Relaxed structures: amorphous SiO2/HfO2 with an oxide layer of 75% Ga and 25% Zr

Each slab has the added oxide between SiO2 below and HfO2 above. Learned potentials melted, quenched and relaxed it. DFT then relaxed only its middle, for up to 12 steps.

A slab (Ga6Hf24O109Si24Zr2), relaxed in r2SCAN:
165
Lattice="10.5 0 0 0 10.5 0 0 0 29" pbc="T T F"
O 8.393 4.509 5.227
O 8.244 7.063 5.217
O 7.973 9.884 5.301
O 0.347 5.81 5.438
O 7.394 2.097 5.569
O 5.726 4.216 5.702
O 3.001 4.612 5.731
Si 9.213 5.822 5.753
O 9.852 1.128 5.905
Si 7.237 3.66 6.005
Si 8.248 0.815 6.077
O 0.649 3.451 6.149
Si 8.273 8.459 6.058
Si 1.443 4.853 6.241
O 4.195 2.248 6.338
Si 4.308 3.884 6.425
O 9.821 8.393 6.495
Si 0.405 1.994 6.785
O 1.873 1.411 7.036
O 1.326 9.439 7.305
Si 3.43 1.327 7.426
O 9.158 5.789 7.38
O 7.431 8.527 7.474
O 3.8 10.243 7.53
O 7.784 0.582 7.631
O 7.485 3.846 7.618
O 1.698 5.361 7.772
Si 0.031 8.687 7.898
O 4.382 4.26 8.029
O 3.086 7.684 8.092
O 10.147 2.132 8.181
Si 2.68 9.255 8.153
Si 8.338 4.94 8.476
Si 7.905 9.722 8.512
Si 1.965 6.646 8.711
O 0.535 7.417 8.768
O 9.495 9.501 8.842
O 3.798 1.893 8.898
O 7.235 5.749 9.325
Si 4.168 3.399 9.389
O 9.382 4.211 9.473
Si 9.683 2.626 9.596
O 2.451 9.684 9.705
O 7.103 10.133 9.892
O 8.368 1.85 10.052
O 5.529 3.753 10.196
O 2.896 3.722 10.319
O 2.275 6.159 10.257
O 0.351 2.264 10.643
Si 6.432 5.064 10.57
Si 7.511 0.856 10.957
O 5.442 6.196 11.143
O 4.244 8.456 11.149
Si 2.874 9.307 11.222
Si 2.303 4.869 11.284
O 7.546 4.606 11.629
O 1.611 8.455 11.824
O 0.803 4.476 11.865
Si 5.35 7.589 11.925
O 6.819 8.297 11.928
O 6.647 1.757 11.963
Si 0.37 2.906 12.121
O 8.409 10.487 12.081
O 3.132 0.045 12.206
O 9.447 8.167 12.248
O 3.242 4.896 12.615
Si 8.089 8.952 12.597
O 9.408 2.458 12.787
Si 0.403 8.541 12.871
O 1.487 2.32 13.09
Hf 7.297 3.387 13.107
Ga 2.058 0.674 13.463
O 4.993 7.431 13.479
O 0.339 10.111 13.468
O 5.632 4.269 13.641
Si 4.04 4.357 13.951
Zr 9.176 0.824 14.149
O 0.601 7.504 14.062
O 7.959 9.323 14.207
O 8.645 4.293 14.453
O 3.698 2.951 14.691
O 7.455 1.778 14.812
O 3.665 5.476 15.108
O 2.316 0.436 15.258
O 10.309 1.998 15.293
Hf 4.351 7.321 15.295
Zr 10.21 4.114 15.557
Ga 1.083 7.69 15.742
O 2.75 8.434 15.735
O 5.146 9.403 15.697
Hf 7.101 9.615 16.106
O 0.444 5.921 16.245
O 8.958 0.069 16.313
Ga 1.329 1.587 16.316
O 1.634 3.37 16.42
Ga 3.602 10.124 16.435
Ga 3.568 3.151 16.522
Hf 7.268 2.538 16.681
O 5.609 3.54 16.801
O 5.51 6.756 16.769
O 8.918 3.76 17.068
O 0.154 8.314 17.249
O 6.472 0.709 17.272
O 3.389 1.386 17.354
O 7.591 8.394 17.499
Ga 10.002 9.97 17.717
O 0.922 0.646 17.889
O 2.479 6.953 17.876
Hf 5.271 5.32 18.022
O 3.5 4.192 18.185
Hf 0.553 6.432 18.174
O 3.78 9.589 18.361
O 7.837 2.317 18.832
O 0.418 4.472 18.842
O 7.027 5.043 18.752
Hf 8.754 4.255 19.071
O 9.238 6.394 19.096
Hf 2.562 0.675 19.201
Hf 6.479 0.909 19.305
Hf 3.187 7.917 19.4
Hf 7.92 8.075 19.411
O 9.264 9.729 19.42
O 4.63 6.395 19.642
O 5.041 2.106 19.727
Hf 2.272 4.235 19.711
O 1.767 9.503 19.945
O 1.761 2.373 20.067
O 1.638 6.412 20.139
O 6.422 9.428 20.055
O 7.092 6.905 20.874
O 8.953 3.869 21.127
O 9.384 7.917 21.111
O 3.715 4.308 21.354
Hf 10.14 9.838 21.428
O 3.733 0.928 21.513
O 6.346 0.926 21.462
O 9.053 1.03 21.491
O 6.244 4.373 21.472
O 3.783 7.777 21.478
O 0.961 4.4 21.696
Hf 0.292 6.397 21.679
Hf 5.223 2.654 21.849
Hf 5.329 6.188 21.879
O 1.033 0.742 22.021
Hf 10.391 2.599 21.956
O 1.055 8.345 22.226
Hf 5.13 9.867 22.192
Hf 7.904 7.609 22.551
O 5.928 8.136 22.681
Hf 7.815 4.301 22.874
O 9.208 6.034 22.887
Hf 7.683 0.988 23.027
Hf 2.509 4.403 22.999
O 8.643 9.509 22.989
Hf 2.749 7.75 23.136
Hf 2.608 1.124 23.16
O 3.856 2.724 23.389
O 6.577 2.74 23.357
O 3.934 6.016 23.398
O 6.778 5.975 23.377
O 1.479 6.159 23.44
O 9.052 2.657 23.509
O 1.378 2.733 23.561
O 3.31 9.705 23.584
O 6.067 0.044 23.767

A slab (Ga6Hf24O109Si24Zr2), relaxed in r2SCAN:
165
Lattice="10.5 0 0 0 10.5 0 0 0 29" pbc="T T F"
O 4.413 2.258 5.468
O 3.94 5.146 5.518
O 2.058 3.404 5.657
O 4.41 7.723 5.772
O 2.868 0.084 5.928
O 1.858 6.798 5.927
O 5.436 10.142 5.859
Si 3.628 3.621 6.002
O 9.622 7.086 5.976
O 7.02 7.79 6.133
Si 4.308 0.776 6.216
O 0.536 1.276 6.165
Si 3.434 6.524 6.254
O 0.703 9.109 6.346
Si 5.616 8.594 6.423
O 10.113 3.799 6.497
Si 0.883 2.815 6.586
O 7.891 5.193 6.606
Si 0.564 7.515 6.604
Si 8.194 6.815 6.727
Si 1.424 10.497 6.665
O 8.135 2.381 7.318
Si 8.693 3.921 7.27
O 3.928 3.719 7.59
O 4.317 1.161 7.808
O 3.536 6.479 7.864
O 5.439 8.671 8.04
O 1.507 2.741 8.102
O 0.491 7.145 8.2
O 1.609 0.13 8.287
O 6.822 0.281 8.336
O 8.406 7.182 8.308
Si 4.563 2.6 8.545
Si 7.302 1.797 8.602
O 6.127 2.892 8.643
O 8.848 4.271 8.831
Si 1.221 1.483 9.089
Si 9.74 7.282 9.246
Si 6.03 9.64 9.19
O 10.133 1.443 9.316
Si 3.674 6.384 9.478
O 4.031 2.804 10.032
O 5.09 5.702 9.995
O 4.859 10.352 10.049
O 2.437 5.506 10.136
O 3.56 7.845 10.087
O 9.741 8.691 10.073
O 7.789 1.744 10.154
O 6.924 8.767 10.206
O 9.697 6.075 10.336
Si 8.932 4.641 10.377
O 1.882 1.638 10.589
Si 9.296 1.679 10.66
O 7.465 4.803 10.97
Ga 4.001 9.197 11.127
O 9.581 3.248 11.197
Si 3.157 2.428 11.313
Si 6.028 5.485 11.308
O 9.615 0.431 11.646
Si 9.643 9.264 11.603
Si 2.02 5.32 11.694
Si 6.806 8.452 11.791
O 6.383 6.918 11.997
O 2.647 3.8 12.086
O 0.524 5.09 12.204
O 4.003 1.623 12.43
O 5.355 4.518 12.406
O 0.39 8.619 12.356
O 8.275 8.8 12.366
O 5.585 9.345 12.415
O 2.408 6.73 12.455
O 2.857 9.386 12.499
Si 1.84 8.204 12.933
Ga 4.878 0.28 13.434
Zr 10.419 3.641 13.441
O 6.294 1.496 13.864
O 8.771 2.627 14.007
Zr 5.316 3.337 13.992
O 9.44 5.04 14.512
O 1.548 8.09 14.554
O 3.979 7.28 14.701
O 1.125 3.037 14.827
O 9.438 10.214 14.79
Hf 8.044 1.021 15.036
O 4.343 10.029 14.997
O 3.978 2.246 15.094
O 6.732 4.192 15.271
O 4.221 4.666 15.349
O 1.629 5.598 15.31
Si 2.53 6.979 15.326
Ga 8.498 3.82 15.743
Ga 10.328 5.984 15.807
Hf 2.593 3.649 16.035
O 6.638 0 16.104
Ga 4.536 8.392 16.106
Ga 5.619 5.317 16.347
Hf 10.377 9.464 16.347
O 10.117 7.563 16.54
Hf 4.461 0.895 16.555
O 8.618 2.168 16.639
O 5.728 7.093 16.835
O 1.546 10.291 16.808
O 2.79 7.279 16.894
O 9.365 4.926 17.03
O 2.879 2.036 17.356
O 4.197 9.624 17.512
O 9.145 10.337 17.7
O 5.84 1.662 17.832
O 2.388 4.572 17.833
O 6.046 4.768 18.037
Hf 7.126 10.317 18.045
Hf 2.34 10.149 18.639
Hf 2.354 6.59 18.804
O 6.713 8.634 18.769
Hf 9.504 1.728 18.917
O 0.299 3.27 18.969
Hf 9.463 4.898 19.037
Hf 6.094 6.8 18.959
O 1.662 8.412 18.962
Hf 2.518 2.821 19.216
Hf 6.084 3.04 19.234
O 8.168 3.355 19.185
O 0.805 0.802 19.467
O 3.718 0.872 19.527
O 4.202 6.392 19.512
O 7.691 0.928 19.587
O 4.237 3.575 19.64
O 0.641 5.879 19.558
O 7.814 6.005 19.57
O 2.441 2.079 21.189
O 5.942 2.077 21.186
O 9.443 2.077 21.187
O 2.441 7.33 21.196
O 5.941 7.328 21.191
O 9.446 7.326 21.194
O 2.444 4.804 21.389
O 5.942 4.803 21.387
O 9.445 4.801 21.386
O 9.448 10.05 21.386
O 2.444 10.052 21.386
O 5.944 10.051 21.383
Hf 0.695 0.666 21.673
Hf 4.194 0.666 21.671
Hf 7.696 0.664 21.671
Hf 0.694 5.918 21.68
Hf 4.193 5.918 21.679
Hf 7.695 5.915 21.677
Hf 2.443 3.33 22.775
Hf 5.943 3.328 22.772
Hf 9.444 3.328 22.773
Hf 2.444 8.582 22.779
Hf 5.944 8.581 22.775
Hf 9.446 8.58 22.777
O 0.691 2.034 23.145
O 4.196 2.035 23.142
O 7.694 2.036 23.14
O 7.691 7.287 23.146
O 0.694 4.475 23.202
O 4.192 4.476 23.202
O 7.694 4.476 23.2
O 0.692 7.285 23.155
O 4.199 7.287 23.151
O 0.696 9.727 23.202
O 4.193 9.728 23.199
O 7.696 9.728 23.198

A slab (Ga6Hf24O109Si24Zr2), relaxed in r2SCAN:
165
Lattice="10.5 0 0 0 10.5 0 0 0 29" pbc="T T F"
O 0.461 9.756 5.309
O 0.655 1.933 5.415
O 9.621 7.134 5.505
O 3.019 0.403 5.742
O 9.746 4.379 5.809
Si 1.363 0.512 5.919
Si 9.87 8.713 6.003
O 8.379 9.39 5.993
Si 10.28 2.947 6.4
O 5.738 10.232 6.422
Si 9.252 5.818 6.452
Si 4.124 10.233 6.8
O 8.962 2.128 6.938
O 7.651 5.815 6.858
O 4.944 6.432 6.936
O 3.642 8.702 6.86
Si 7.14 9.61 7.05
O 2.16 6.698 7.399
O 1.25 0.537 7.535
O 0.056 8.493 7.456
Si 3.674 7.267 7.571
O 0.745 3.134 7.715
Si 6.43 6.566 7.65
O 6.796 8.162 7.713
O 10.139 5.967 7.809
Si 0.728 7.141 8.051
O 7.773 0.113 8.163
O 4.055 0.388 8.293
Si 8.644 1.46 8.389
Si 0.999 1.764 8.572
O 7.568 2.471 9.147
O 10.037 1.382 9.243
O 6.143 5.999 9.172
O 3.961 7.389 9.166
O 2.267 1.914 9.538
O 1.062 7.376 9.583
Si 3.664 1.067 9.695
O 4.925 2.036 9.914
Si 5.014 6.624 10.167
Si 6.46 2.329 10.326
O 3.382 0.023 10.921
O 4.333 5.379 10.928
Si 0.794 7.731 11.106
O 7.024 1.065 11.164
O 6.306 3.614 11.299
O 5.702 7.617 11.283
O 1.031 9.326 11.297
O 9.759 7.276 11.414
Si 4.986 4.314 11.991
O 1.749 6.752 12.014
Si 2.116 10.357 11.974
O 1.599 1.318 12.386
O 3.873 3.279 12.479
O 8.897 4.84 12.532
O 7.139 9.445 12.61
Si 7.141 0.552 12.663
Si 9.217 6.426 12.679
Si 6.495 7.96 12.657
O 7.783 7.05 13.035
O 1 4.225 13.123
Ga 2.282 2.798 13.192
O 5.558 5.242 13.184
Si 1.371 5.823 13.309
O 2.463 9.515 13.327
O 8.467 1.253 13.35
O 5.867 1.016 13.538
Zr 9.214 3.411 13.849
O 10.436 6.489 13.799
O 5.615 7.806 14.023
O 2.716 5.867 14.253
O 0.033 1.99 14.638
O 7.264 3.465 14.682
Ga 6.486 5.227 14.701
Ga 4.082 7.074 14.705
O 3.708 0.545 14.925
Ga 9.339 0.6 14.932
Si 2.677 9.782 14.915
Si 5.291 0.662 14.995
O 2.476 2.972 15.06
O 8.809 9.474 15.376
O 3.208 8.395 15.525
O 9.589 4.245 15.663
O 4.837 5.555 15.744
O 7.607 6.298 15.669
O 5.852 9.862 15.7
Ga 3.221 4.476 15.778
O 1.488 10.341 15.87
O 5.682 1.891 16.023
Ga 0.72 3.21 15.955
Si 7.129 2.632 16.149
Hf 7.252 8.427 16.104
O 8.372 1.58 16.305
O 1.498 4.875 16.473
O 7.017 3.889 17.163
Hf 8.793 5.653 17.306
O 0.586 2.209 17.538
O 5.929 7.554 17.463
O 8.548 7.737 17.622
Hf 1.828 0.484 17.748
O 3.66 4.298 17.676
O 3.585 1.629 17.78
O 7.103 9.765 17.793
Hf 5.292 5.654 17.987
O 0.09 6.502 17.968
O 3.519 6.809 17.968
Hf 1.899 5.714 18.244
Zr 5.27 0.352 18.31
O 3.255 9.695 18.307
O 0.143 9.96 18.345
Hf 8.68 0.346 18.376
O 6.973 1.683 18.466
O 9.245 4.127 18.744
O 7.238 5.675 18.659
Hf 3.613 2.931 19.328
Hf 7.289 3.468 19.339
Hf 7.094 7.981 19.256
Hf 10.25 8.09 19.323
Hf 0.216 2.936 19.457
O 5.373 4.063 19.459
Hf 3.743 8.163 19.455
O 1.804 4.223 19.563
O 5.436 9.331 19.623
O 8.625 9.419 19.745
O 1.805 1.576 19.797
O 9.034 1.745 19.844
O 1.756 7.281 19.796
O 4.958 1.484 19.925
O 5.274 6.798 19.871
O 8.833 6.904 20.005
O 0.055 2.832 21.529
O 3.552 2.834 21.526
O 7.054 2.835 21.527
O 0.058 8.085 21.523
O 3.555 8.084 21.524
O 7.058 8.085 21.523
O 0.054 0.305 21.723
O 3.554 0.307 21.719
O 7.057 0.309 21.721
O 0.052 5.557 21.723
O 3.555 5.557 21.722
O 7.053 5.557 21.721
Hf 1.804 1.421 22.011
Hf 5.306 1.421 22.008
Hf 8.806 1.422 22.012
Hf 1.804 6.671 22.007
Hf 5.304 6.672 22.008
Hf 8.802 6.671 22.009
Hf 0.053 4.085 23.113
Hf 3.554 4.084 23.111
Hf 7.052 4.085 23.111
Hf 0.055 9.332 23.11
Hf 3.554 9.335 23.109
Hf 7.056 9.335 23.109
O 1.804 2.789 23.483
O 5.304 2.788 23.481
O 8.806 2.79 23.484
O 1.804 5.23 23.534
O 5.304 5.231 23.536
O 8.801 5.23 23.537
O 1.804 8.039 23.478
O 5.307 8.04 23.479
O 8.805 8.04 23.48
O 1.805 10.48 23.536
O 5.304 10.481 23.533
O 8.804 10.481 23.538

A slab (Ga6Hf24O109Si24Zr2), relaxed in r2SCAN:
165
Lattice="10.5 0 0 0 10.5 0 0 0 29" pbc="T T F"
O 3.448 8.718 5.312
O 6.03 9.548 5.442
O 0.634 7.739 5.467
O 8.596 8.468 5.8
O 4.009 0.845 5.908
Si 2.166 7.961 6.038
Si 4.506 9.771 6.023
O 7.993 0.663 6.073
O 9.42 3.087 6.192
Si 7.485 9.611 6.214
O 9.349 5.873 6.283
O 2.666 6.396 6.264
O 3.148 3.468 6.375
Si 9.773 7.464 6.356
O 10.472 0.589 6.458
Si 9.185 1.55 6.751
Si 3.411 1.947 6.971
Si 9.834 4.478 6.997
Si 2.521 4.906 6.972
O 0.948 4.583 7.146
O 1.863 9.152 7.152
Si 1.078 0.036 7.513
O 2.069 1.305 7.629
O 4.611 9.432 7.621
O 7.209 9.273 7.777
O 10.144 7.732 7.933
O 4.399 2.02 8.268
O 3.348 5.159 8.329
O 8.902 1.745 8.351
O 9.188 4.302 8.485
Si 5.838 8.989 8.575
O 0.243 10.16 8.853
O 5.655 7.423 8.964
Si 10.313 8.636 9.244
Si 9.447 2.906 9.406
Si 4.549 1.093 9.636
O 3.344 7.415 9.725
O 5.523 10.242 9.658
Si 3.325 5.811 9.782
O 0.447 3.351 9.945
O 0.864 7.856 10.113
O 3.007 0.732 10.16
O 9.024 8.789 10.215
Si 5.835 6.651 10.399
O 4.764 5.428 10.467
O 7.343 6.097 10.546
O 2.051 5.28 10.626
O 5.133 2.077 10.797
O 8.931 2.266 10.856
Si 0.686 4.541 11.043
Ga 2.359 8.223 10.955
O 9.861 5.493 11.187
Si 2.312 0.731 11.643
O 5.476 7.703 11.617
O 0.726 1.111 11.78
Si 8.427 6.043 11.758
Si 9.269 8.859 11.826
Si 9.604 1.357 12.062
O 2.517 9.676 12.108
O 8.853 10.395 12.22
Si 4.846 2.079 12.387
O 8.477 7.56 12.402
O 0.999 3.937 12.536
O 0.248 8.683 12.455
O 3.272 1.625 12.614
O 2.951 7.269 12.578
O 7.876 5.073 12.908
Si 4.557 7.514 12.933
O 4.868 3.583 12.993
O 5.955 1.151 13.091
O 9.333 2.018 13.533
O 5.088 6.178 13.677
Zr 1.632 8.443 13.821
O 4.589 8.768 13.936
Si 4.89 4.654 14.17
O 0.773 6.272 14.261
Hf 1.264 4.326 14.398
Ga 6.693 0.501 14.546
Ga 7.633 5.277 14.654
O 3.356 4.657 14.873
O 10.395 8.521 14.976
O 7.858 9.597 15.05
O 2.173 10.136 15.055
O 6.104 4.446 15.214
O 9.422 4.518 15.215
Hf 9.299 2.468 15.473
O 0.881 2.619 15.544
O 8.051 6.819 15.57
O 2.705 7.601 15.594
Si 9.354 9.518 15.675
O 5.328 0.207 15.777
O 7.397 1.796 15.802
Hf 3.967 9.244 15.813
Zr 10.06 6.591 15.924
O 9.984 0.464 16.008
Ga 3.018 5.955 16.25
O 1.333 5.192 16.496
Hf 1.466 0.724 16.72
O 5.414 8.085 16.717
Ga 7.286 8.256 16.778
O 9.269 8.575 17.044
Hf 6.179 1.232 17.365
O 3.072 10.101 17.515
O 9.368 2.805 17.635
O 4.637 2.39 17.709
O 9.801 5.811 17.786
O 3.942 5.991 17.789
O 7.36 9.894 17.859
O 1.79 2.266 17.999
Hf 0.513 4.009 18.01
O 7.216 7.022 18.273
Ga 5.398 7.058 18.285
O 0.663 10.137 18.324
Hf 9.151 9.719 18.961
O 6.955 1.598 19.073
Hf 3.466 2.773 19.222
O 2.05 4.464 19.173
O 2.078 7.816 19.33
O 7.454 4.471 19.388
Hf 8.603 6.031 19.393
Hf 2.372 9.732 19.433
Hf 8.403 2.75 19.533
Hf 3.034 6.115 19.698
O 9.986 4.326 19.808
O 4.639 7.658 19.798
O 9.496 7.96 19.81
O 3.586 0.863 19.887
O 9.557 0.947 19.859
O 4.443 4.446 19.903
O 6.346 2.649 21.434
O 1.096 2.659 21.433
O 1.098 6.148 21.428
O 6.347 6.152 21.431
O 6.348 9.646 21.433
O 1.098 9.651 21.432
O 3.82 2.649 21.627
O 9.069 2.654 21.625
O 3.822 6.149 21.624
O 9.072 6.152 21.621
O 3.822 9.648 21.624
O 9.073 9.654 21.627
Hf 4.937 0.898 21.918
Hf 10.186 0.905 21.917
Hf 4.937 4.4 21.917
Hf 10.189 4.403 21.915
Hf 4.94 7.898 21.917
Hf 10.189 7.9 21.912
Hf 2.352 2.651 23.016
Hf 7.602 2.651 23.017
Hf 2.353 6.148 23.013
Hf 7.605 6.149 23.015
Hf 2.353 9.648 23.015
Hf 7.603 9.649 23.016
O 1.06 0.906 23.386
O 3.499 0.897 23.44
O 6.309 0.9 23.387
O 8.75 0.902 23.442
O 1.061 4.406 23.39
O 3.502 4.399 23.441
O 6.312 4.403 23.387
O 8.753 4.401 23.44
O 1.062 7.9 23.384
O 3.502 7.898 23.441
O 6.312 7.901 23.391
O 8.754 7.899 23.437

A slab (Ga6Hf24O109Si24Zr2), relaxed in r2SCAN:
165
Lattice="10.5 0 0 0 10.5 0 0 0 29" pbc="T T F"
O 0.962 0.732 5.532
O 6.463 9.793 5.479
O 8.982 10.395 5.54
O 8.366 7.775 5.717
O 3.79 0.089 5.761
O 9.45 2.54 5.781
O 7.145 3.904 5.86
Si 9.97 1.032 6.14
O 9.337 5.275 6.09
Si 7.912 9.303 6.058
O 4.889 5.607 6.163
O 4.597 8.189 6.207
Si 5.062 9.721 6.317
Si 2.286 0.317 6.396
O 4.737 3.018 6.403
Si 8.681 3.822 6.428
Si 5.747 4.28 6.595
Si 9.066 6.73 6.772
Si 4.341 6.861 7.068
O 0.046 7.358 7.102
O 1.889 9.407 7.108
O 2.49 1.681 7.27
O 2.732 6.909 7.413
Si 3.699 2.698 7.593
Si 1.471 7.931 7.665
O 7.829 9.237 7.692
O 9.979 0.842 7.756
O 5.452 10.163 7.856
O 8.748 3.639 8.047
O 8.011 6.479 8.031
O 3.157 4.156 8.133
O 6.177 4.528 8.145
O 5.326 6.929 8.377
Si 6.807 9.943 8.746
O 4.516 2.015 8.812
O 0.675 4.201 8.772
Si 6.609 5.971 8.752
O 7.591 0.832 9.12
Si 9.217 0.976 9.209
Si 9.709 3.807 9.312
O 1.342 8.125 9.347
Si 2.171 4.113 9.393
O 2.68 0.167 9.753
O 9.623 2.353 9.994
O 6.691 9.006 10.039
O 9.866 10.276 10.031
Si 3.478 1.53 10.061
O 2.32 2.696 10.139
Ga 1.105 9.916 10.126
O 9.337 5.046 10.261
O 6.765 5.759 10.322
O 2.733 5.258 10.422
Si 8.183 5.762 11.115
O 8.497 7.337 11.306
Ga 1.722 7.612 11.261
O 3.507 8.087 11.369
Si 7.402 8.565 11.439
O 4.153 1.458 11.539
O 0.849 9.116 11.831
Si 2.819 5.23 12.065
O 6.118 7.89 12.226
O 8.124 9.752 12.19
O 8.03 4.862 12.412
O 1.579 6.196 12.42
Si 4.554 7.698 12.476
O 3.088 3.801 12.667
O 4.197 6.065 12.812
Ga 9.823 9.654 12.882
Zr 3.884 2.034 13.4
O 10.279 0.788 13.554
O 5.986 3.941 13.838
Si 7.509 4.572 13.899
O 4.374 8.411 13.969
O 5.171 0.564 14.119
O 2.276 1.348 14.237
O 9.577 8.33 14.152
Ga 4.801 5.144 14.411
O 8.431 3.499 14.637
O 7.515 6.01 14.663
Si 5.42 9.591 14.679
Si 0.743 1.069 14.798
O 6.89 9.001 14.956
O 3.539 3.949 15.174
Hf 8.379 7.653 15.389
Ga 9.761 4.052 15.648
O 0.35 2.472 15.717
O 5.143 6.277 15.823
O 0.683 10.266 15.786
O 10.067 5.87 15.853
O 2.523 6.317 16.04
Ga 3.877 7.641 15.959
O 4.618 9.385 16.122
Si 2.928 4.775 16.402
O 1.618 4.344 17.312
O 9.44 8.008 17.334
O 9.463 4.023 17.55
O 4.079 4.544 17.6
Hf 0.414 6.355 17.601
O 6.801 7.852 17.586
O 6.857 0.846 17.684
O 1.7 0.986 17.724
O 6.682 4.315 17.702
O 1.505 8.031 17.654
Hf 0.487 9.816 17.709
O 9.622 0.912 17.76
O 4.412 0.97 17.805
O 4.224 7.73 17.856
Zr 0.42 2.533 17.978
Hf 5.691 6.122 18.002
Hf 5.62 9.672 17.998
Hf 5.769 2.524 18.117
Hf 8.306 7.896 19.113
Hf 8.3 0.789 19.224
Hf 3.023 0.943 19.233
Hf 8.281 4.345 19.162
Hf 2.974 4.453 19.343
O 1.88 6.119 19.262
Hf 2.85 7.957 19.286
O 7.21 6.124 19.395
O 9.726 6.154 19.353
O 7.136 9.571 19.433
O 1.886 9.723 19.424
O 7.189 2.581 19.509
O 1.907 2.75 19.459
O 4.421 9.615 19.648
O 9.68 9.558 19.583
O 4.478 2.741 19.668
O 9.71 2.656 19.696
O 4.5 5.992 19.707
O 3.329 0.879 21.331
O 8.582 0.885 21.316
O 3.329 4.369 21.337
O 8.582 4.381 21.317
O 3.332 7.867 21.33
O 8.584 7.879 21.314
O 0.607 0.881 21.526
O 5.852 0.881 21.514
O 0.607 4.379 21.529
O 5.854 4.379 21.52
O 0.61 7.882 21.521
O 5.856 7.877 21.51
Hf 4.734 2.629 21.816
Hf 9.991 2.631 21.808
Hf 4.737 6.127 21.815
Hf 9.993 6.131 21.804
Hf 4.739 9.627 21.807
Hf 9.994 9.631 21.805
Hf 2.074 0.877 22.917
Hf 7.323 0.882 22.899
Hf 2.072 4.376 22.921
Hf 7.326 4.382 22.901
Hf 2.074 7.876 22.915
Hf 7.325 7.881 22.896
O 0.922 2.628 23.345
O 3.365 2.622 23.294
O 6.174 2.631 23.335
O 8.613 2.635 23.273
O 0.922 6.131 23.341
O 3.365 6.126 23.289
O 6.175 6.134 23.335
O 8.614 6.135 23.268
O 0.923 9.629 23.343
O 3.366 9.622 23.278
O 6.174 9.631 23.329
O 8.613 9.632 23.266
